Relaxed point defects in Pt3Ga5 (I4/m)

Each is one defect in a periodic cell, named by the atoms that it adds and removes. Nearby atoms may have rearranged, and its site needn't be the most stable one. Unless it was free, the lattice is the bulk crystal's, which may come from another functional.

One Pt vacancy (Ga30Pt17), relaxed in r2SCAN:
47
Lattice="0 9.4336 0 4.7168 -4.7168 8.9875 18.8673 0 17.9751" pbc="T T T"
Ga 0.958 1.84 1.543
Pt 1.943 3.83 2.979
Ga 4.717 0 4.494
Ga 3.724 2.726 4.557
Ga 2.726 5.71 4.557
Pt 4.717 4.717 5.863
Ga 6.557 3.759 7.445
Ga 5.675 6.557 7.445
Ga 4.717 0 7.454
Ga 7.451 1.015 7.573
Pt 9.434 0 8.988
Pt 5.553 1.919 8.988
Pt 7.515 5.553 8.988
Ga 8.419 -1.983 10.403
Ga 7.451 1.015 10.403
Ga 10.449 1.983 10.403
Ga 6.557 3.759 10.53
Ga 9.434 4.717 10.521
Pt 9.434 0 11.892
Pt 12.208 0.886 11.966
Pt 8.547 2.774 11.966
Pt 10.32 6.66 11.966
Ga 13.157 2.726 13.418
Ga 12.16 5.71 13.418
Ga 11.424 -0.993 13.545
Ga 14.15 0 13.481
Ga 10.427 1.99 13.545
Pt 13.264 -1.943 14.996
Pt 15.037 1.943 14.996
Pt 11.376 3.83 14.996
Pt 14.15 4.717 15.07
Ga 14.15 0 16.442
Ga 17.027 0.958 16.432
Ga 13.135 2.734 16.56
Ga 16.134 3.702 16.56
Ga 15.165 6.7 16.56
Pt 16.069 -0.836 17.975
Pt 18.031 2.798 17.975
Ga 16.134 3.702 19.39
Ga 17.909 -1.84 19.518
Ga 17.027 0.958 19.518
Ga 18.867 4.717 19.508
Pt 18.867 0 21.099
Ga 20.858 -0.993 22.405
Ga 19.86 1.99 22.405
Pt 21.641 0.886 23.984
Ga 22.626 2.877 25.42
